Relaxed surfaces of Ba2SiB2F14 (R3)

Miller indices refer to the conventional cell with roughly a = 5.2 Å, c = 34.3 Å. A slab's termination, or an adsorbate's site, needn't be the most stable one. Unless it was free, the lattice is the bulk crystal's, which may come from another functional.

A (0001) slab (2 B, 2 Ba, 14 F and 1 Si atoms), relaxed in r2SCAN with the first 7 atoms held:
19
Lattice="5.3055 0 0 -2.6528 4.5947 0 0 0 27.2193" pbc="T T F"
F 1.93 0.356 12.606
F 4.032 1.493 12.606
F 1.996 2.745 12.606
Si 2.653 1.532 13.588
F 3.316 0.321 14.571
F 1.273 1.562 14.571
F 3.369 2.712 14.571
F 0 0 7.934
B 0 0 9.275
F 1.138 0.666 9.817
F 4.16 0.652 9.817
F 2.661 3.277 9.817
Ba 0 3.063 10.961
Ba 0 3.063 16.262
F 1.518 0.858 17.404
F 3.804 0.885 17.404
F 2.637 2.852 17.404
B 2.653 1.532 17.943
F 2.653 1.532 19.285

A (10-17) slab (8 B, 8 Ba, 56 F and 4 Si atoms), relaxed in r2SCAN with the first 30 atoms held:
76
Lattice="5.3055 0 0 -2.6528 15.4152 0 0 0 28.991" pbc="T T F"
F -0.008 6.1 12.412
F -0.657 14.92 12.544
Si 2.653 1.055 12.733
F 1.136 11.146 12.701
F -1.142 11.153 12.708
F 3.316 2.603 12.919
B 0 7.374 13.011
Ba 2.653 5.106 13.075
F 4.032 0.375 13.444
B 0 11.247 13.525
Ba 2.653 13.522 13.455
F -1.136 7.478 13.836
F 1.144 7.468 13.826
F 0.005 12.522 14.122
F 1.93 1.166 14.261
F 0.717 4.136 14.503
F 0 10.253 14.488
F 3.925 4.935 15.329
F 2.653 11.564 15.35
F 2.645 9.295 15.714
F 4.649 2.7 15.846
Si 0 4.25 16.035
F -1.516 14.342 16.003
F 1.511 14.348 16.009
F 0.664 5.799 16.221
B 2.653 10.57 16.313
Ba 0 8.301 16.377
F 1.379 3.571 16.745
Ba 2.653 1.303 16.756
B 2.653 14.443 16.827
F 2.739 4.806 8.519
F -1.448 12.279 8.541
F 2.173 14.137 8.494
F 2.367 2.588 8.978
F 3.769 8.18 9.448
B 2.86 3.848 9.458
F 1.466 8.182 9.477
F -1.038 14.519 9.456
Si -2.218 13.315 9.606
Ba 0.134 1.248 9.725
F 4.21 3.634 9.836
F 1.865 12.149 9.847
Ba -0.063 10.414 10.105
B 2.626 8.208 10.246
F 2.128 4.162 10.635
F 2.637 9.467 10.927
F -1.312 12.622 10.867
F 2.338 14.264 10.883
F 3.331 0.967 11.205
F 2.642 7.169 11.186
F 1.245 1.721 12.062
F -0.003 8.382 12.078
F -1.525 10.651 17.168
F 1.511 10.678 17.152
F 0.006 0.276 17.468
F -0.721 4.377 17.564
F 2.651 13.421 17.776
F 1.813 7.987 18.274
F -1.185 7.521 18.656
F -0.032 14.573 18.809
F 3.183 2.324 19.199
F 2.491 5.857 19.21
F -0.05 12.28 19.157
Ba 2.597 11.61 19.545
Si 2.698 7.498 19.639
B -0.049 13.615 19.79
Ba -0.072 5.136 19.897
F 2.948 9.138 20.037
B 2.722 2.506 20.532
F 1.406 3.039 20.452
F 1.296 7.43 20.54
F -1.213 13.638 20.551
F 1.097 13.624 20.576
F 3.643 7.02 20.933
F 3.542 3.505 21.123
F 2.747 1.349 21.23
